Relaxed point defects in BaCdO2 (Pnma)

Each is one defect in a periodic cell, named by the atoms that it adds and removes. Nearby atoms may have rearranged, and its site needn't be the most stable one. Unless it was free, the lattice is the bulk crystal's, which may come from another functional.

One O vacancy (Ba16Cd16O31, charge +2), loosely relaxed in r2SCAN:
63
Lattice="6.1612 -7.3434 0 6.1612 7.3434 0 0 0 11.967" pbc="T T T"
O 7.55 -4.635 0.265
O 1.393 -0.877 0.265
O 7.501 -0.937 0.253
O 7.5 2.768 0.251
Cd 6.592 -6.429 1.112
Cd 6.744 -2.789 1.288
Cd 6.72 0.917 1.277
Cd 6.748 4.621 1.287
Ba 3.776 -0.985 1.619
Ba 3.777 2.816 1.621
Ba 9.848 -0.92 1.712
Ba 9.843 2.756 1.709
O 5.445 -6.421 2.955
O 8.338 -2.834 2.999
O 5.248 -2.749 2.975
O 5.002 0.916 3.031
O 8.305 0.914 2.992
O 5.25 4.584 2.974
O 8.338 4.666 3.002
Ba 6.715 -4.536 4.327
Ba 6.79 -0.935 4.293
Ba 6.791 2.764 4.291
Ba 6.712 6.373 4.323
Cd 9.79 -2.791 4.704
Cd 3.629 -2.714 4.707
Cd 9.767 0.916 4.72
Cd 3.763 0.919 4.841
O 4.414 -4.59 5.717
O 10.577 -0.919 5.719
O 4.483 -0.948 5.826
O 4.482 2.787 5.826
O 1.834 0.919 5.992
O 7.882 -2.763 6.18
O 7.889 0.917 6.18
O 7.882 4.601 6.182
Cd 2.526 -0.923 7.271
Cd 8.664 -0.927 7.262
Cd 2.525 2.763 7.272
Cd 8.664 2.763 7.26
Ba 5.517 -6.424 7.669
Ba 5.529 -2.752 7.686
Ba 5.569 0.922 7.727
Ba 5.525 4.587 7.69
O 3.983 -4.597 8.948
O 10.143 -0.906 8.948
O 7.075 -4.627 8.965
O 0.914 -0.881 8.965
O 3.989 -0.915 8.983
O 7.075 -0.934 8.994
O 3.987 2.752 8.985
O 7.077 2.771 8.993
Ba 2.447 -2.751 10.257
Ba 8.608 -2.757 10.253
Ba 2.474 0.917 10.274
Ba 8.607 0.919 10.266
Cd 5.575 -4.578 10.639
Cd 5.574 6.411 10.638
Cd 5.613 -0.929 10.685
Cd 5.612 2.765 10.683
O 10.933 0.916 11.717
O 4.82 -2.77 11.77
O 4.87 0.917 11.799
O 4.82 4.606 11.772

One Ba vacancy (Ba15Cd16O32, charge -2), loosely relaxed in r2SCAN:
63
Lattice="6.1612 -7.3434 0 6.1612 7.3434 0 0 0 11.967" pbc="T T T"
O 7.35 -4.59 0.149
O 1.363 -0.893 0.201
O 7.522 -0.947 0.199
O 7.519 2.752 0.217
Cd 6.777 -6.402 1.315
Cd 6.779 -2.778 1.317
Cd 6.678 0.924 1.28
Cd 6.676 4.578 1.28
Ba 9.88 -1.06 1.685
Ba 3.73 -0.776 1.694
Ba 9.877 2.754 1.686
O 5.268 -2.761 2.977
O 8.36 0.919 2.98
O 11.426 0.923 2.975
O 8.357 4.586 2.981
O 8.277 -2.639 3.071
O 2.118 0.8 3.067
O 5.347 0.807 3.056
O 5.346 4.704 3.058
Ba 6.879 -4.597 4.229
Ba 6.76 2.749 4.201
Ba 6.813 -0.911 4.331
Ba 6.816 6.424 4.338
Cd 9.847 -2.816 4.607
Cd 3.688 0.976 4.607
Cd 3.663 -2.75 4.664
Cd 9.826 0.915 4.665
O 4.446 -4.588 5.761
O 4.393 -0.911 5.778
O 10.553 -0.929 5.776
O 4.457 2.753 5.794
O 7.883 -2.786 6.214
O 1.727 0.95 6.214
O 7.883 0.921 6.217
O 7.88 4.583 6.218
Cd 2.515 -0.893 7.251
Cd 8.678 -0.946 7.25
Cd 2.508 2.754 7.279
Cd 8.657 2.752 7.254
Ba 5.532 -6.42 7.654
Ba 5.525 -2.761 7.66
Ba 5.514 0.904 7.7
Ba 5.514 4.606 7.7
O 3.966 -4.593 8.954
O 7.054 -4.59 8.982
O 7.071 -0.968 8.972
O 0.912 -0.874 8.975
O 3.967 -0.935 8.959
O 10.13 -0.899 8.959
O 3.984 2.756 8.97
O 7.035 2.751 8.992
Ba 2.413 -2.754 10.279
Ba 8.649 -2.796 10.347
Ba 8.571 0.909 10.282
Ba 2.489 0.96 10.342
Cd 5.548 -4.589 10.683
Cd 5.609 -1.008 10.671
Cd 5.61 6.512 10.672
Cd 5.56 2.752 10.773
O 4.73 -2.755 11.748
O 4.902 0.831 11.662
O 10.895 0.919 11.748
O 4.902 4.673 11.662

One interstitial O atom (Ba16Cd16O33, charge -2), loosely relaxed in r2SCAN:
65
Lattice="6.1612 -7.3434 0 6.1612 7.3434 0 0 0 11.967" pbc="T T T"
O 7.5 -4.576 0.176
O 7.504 -0.923 0.159
O 7.502 2.741 0.184
Cd 6.801 -6.375 1.234
Cd 6.713 -2.74 1.273
Cd 6.711 0.895 1.274
Cd 6.76 4.491 1.285
Ba 3.629 -0.928 1.692
Ba 3.702 2.736 1.669
Ba 9.879 2.752 1.675
O 6.115 6.414 1.735
Ba 9.844 -0.918 1.758
O 8.273 -2.766 2.972
O 5.234 -2.732 2.971
O 5.23 0.878 2.973
O 8.261 0.92 2.976
O 2.178 0.994 3.025
O 8.347 4.495 3.025
O 5.129 4.277 3.135
O 11.283 1.198 3.158
Ba 6.67 6.414 4.177
Ba 6.77 -4.576 4.309
Ba 6.764 -0.936 4.261
Ba 6.771 2.736 4.32
Cd 3.626 -2.76 4.696
Cd 9.761 -2.821 4.721
Cd 3.624 0.913 4.694
Cd 9.756 0.97 4.732
O 10.531 -0.931 5.747
O 4.422 -0.921 5.759
O 4.398 -4.532 5.861
O 4.4 2.688 5.852
O 7.874 -2.753 6.182
O 1.696 0.921 6.198
O 7.875 0.909 6.185
O 7.859 4.58 6.196
Cd 2.467 -0.922 7.227
Cd 8.658 -0.924 7.252
Cd 2.501 2.749 7.259
Cd 8.662 2.759 7.268
Ba 5.505 -6.459 7.698
Ba 5.522 -2.75 7.658
Ba 5.522 0.916 7.667
Ba 5.508 4.627 7.69
O 4.008 -4.615 8.946
O 7.058 -4.552 8.936
O 0.865 -0.925 8.95
O 3.983 -0.922 8.904
O 10.101 -0.916 8.927
O 7.063 2.72 8.943
O 4.014 2.797 8.931
O 7.044 -0.92 8.971
Ba 2.487 -2.775 10.212
Ba 2.496 0.951 10.177
Ba 8.635 -2.735 10.256
Ba 8.633 0.897 10.26
Cd 5.605 -4.587 10.652
Cd 5.577 -0.917 10.667
Cd 5.606 2.754 10.651
Cd 5.794 6.422 10.928
O 4.844 -2.757 11.733
O 4.85 0.925 11.73
O 10.936 0.959 11.672
O 4.772 4.549 11.667
O 1.828 -0.882 11.793

One interstitial Ba atom (Ba17Cd16O32, charge +2), loosely relaxed in r2SCAN:
65
Lattice="6.1612 -7.3434 0 6.1612 7.3434 0 0 0 11.967" pbc="T T T"
O 7.661 -4.78 0.108
O 7.687 2.93 0.118
O 1.355 -0.914 0.172
Cd 6.358 -3.578 1.17
Cd 6.312 1.847 1.204
Cd 6.727 -6.508 1.307
Cd 6.743 4.69 1.311
Ba 3.535 -0.907 1.648
Ba 10.081 -0.922 1.662
Ba 9.698 2.637 1.786
Ba 3.495 2.902 1.794
Ba 6.81 -0.866 1.978
O 5.254 -2.843 2.874
O 5.225 1.071 2.881
O 2.163 0.911 2.999
O 11.436 0.915 3.003
O 5.278 4.595 2.999
O 8.332 4.604 3.002
O 8.295 -2.626 3.116
O 8.304 0.826 3.113
Ba 6.777 -4.582 4.36
Ba 6.786 2.754 4.375
Ba 6.805 6.429 4.363
Cd 3.644 -2.77 4.695
Cd 9.837 -2.741 4.741
Cd 3.639 0.945 4.695
Cd 9.839 0.91 4.74
Ba 6.859 -0.931 4.979
O 4.466 -4.565 5.745
O 4.393 -0.914 5.715
O 10.605 -0.918 5.81
O 4.46 2.74 5.75
O 1.752 0.91 6.174
O 7.918 4.589 6.182
O 7.978 -2.772 6.299
O 7.983 0.925 6.291
Cd 2.547 -0.92 7.267
Cd 2.533 2.707 7.27
Cd 8.695 2.785 7.274
Cd 8.81 -0.919 7.394
Ba 5.57 -6.444 7.66
Ba 5.524 -2.8 7.74
Ba 5.529 0.944 7.731
Ba 5.572 4.597 7.659
O 3.998 -4.598 8.928
O 7.082 -0.926 8.857
O 4.008 2.73 8.92
O 7.064 -4.643 8.968
O 0.951 -0.923 8.952
O 4.049 -0.926 8.959
O 10.238 -0.924 9.043
O 7.067 2.78 8.967
Ba 8.632 -2.797 10.226
Ba 2.489 -2.748 10.227
Ba 2.496 0.888 10.231
Ba 8.617 0.925 10.256
Cd 5.538 -4.708 10.562
Cd 5.718 -0.935 10.643
Cd 5.543 2.841 10.554
Cd 5.634 6.419 10.66
O 4.87 -2.777 11.69
O 4.908 0.915 11.703
O 7.8 -0.982 11.831
O 11.025 0.925 11.809
O 4.885 4.551 11.808

One interstitial Cd atom (Ba16Cd17O32, charge +2), loosely relaxed in r2SCAN:
65
Lattice="6.1612 -7.3434 0 6.1612 7.3434 0 0 0 11.967" pbc="T T T"
O 7.657 -4.684 0.17
O 1.344 -0.92 0.209
O 7.424 -0.923 0.151
O 7.645 2.837 0.174
Cd 6.518 -3.136 1.039
Cd 6.528 1.276 1.064
Cd 6.811 -6.441 1.294
Cd 6.814 4.601 1.295
Ba 3.724 -0.914 1.685
Ba 10.198 -0.916 1.656
Ba 9.835 2.693 1.734
Ba 3.682 2.807 1.732
Cd 7.194 -0.94 2.316
O 5.477 -2.57 2.91
O 5.454 0.754 2.927
O 8.435 -2.64 3.006
O 8.416 0.784 3
O 2.258 0.939 3.001
O 11.518 0.953 2.991
O 5.363 4.56 2.991
O 8.431 4.564 3.002
Ba 6.823 -4.536 4.286
Ba 6.82 2.706 4.287
Ba 6.855 6.426 4.323
Cd 3.605 -2.781 4.741
Cd 9.852 -2.711 4.72
Cd 3.609 0.949 4.733
Cd 9.847 0.875 4.714
Ba 6.617 -0.911 5.011
O 4.465 -4.577 5.702
O 4.468 2.742 5.709
O 4.257 -0.916 5.82
O 10.638 -0.915 5.794
O 1.708 0.947 6.185
O 7.866 4.562 6.189
O 7.94 -2.747 6.265
O 7.942 0.913 6.265
Cd 2.46 -0.916 7.295
Cd 2.481 2.745 7.271
Cd 8.64 2.763 7.272
Cd 8.753 -0.919 7.361
Ba 5.534 -6.428 7.641
Ba 5.53 4.593 7.646
Ba 5.474 -2.811 7.769
Ba 5.475 0.976 7.774
O 3.938 -4.623 8.928
O 0.892 -0.919 8.947
O 3.939 2.785 8.932
O 7.026 -4.583 8.997
O 3.986 -0.919 8.986
O 7.044 -0.922 8.951
O 10.172 -0.914 9.023
O 7.025 2.745 8.998
Ba 2.412 -2.761 10.248
Ba 8.605 -2.757 10.266
Ba 2.413 0.919 10.25
Ba 8.597 0.915 10.266
Cd 5.513 -4.703 10.588
Cd 5.518 2.86 10.599
Cd 5.559 -0.92 10.661
Cd 5.615 6.427 10.658
O 4.761 -2.828 11.667
O 4.771 0.984 11.672
O 11.002 0.917 11.778
O 4.846 4.593 11.779
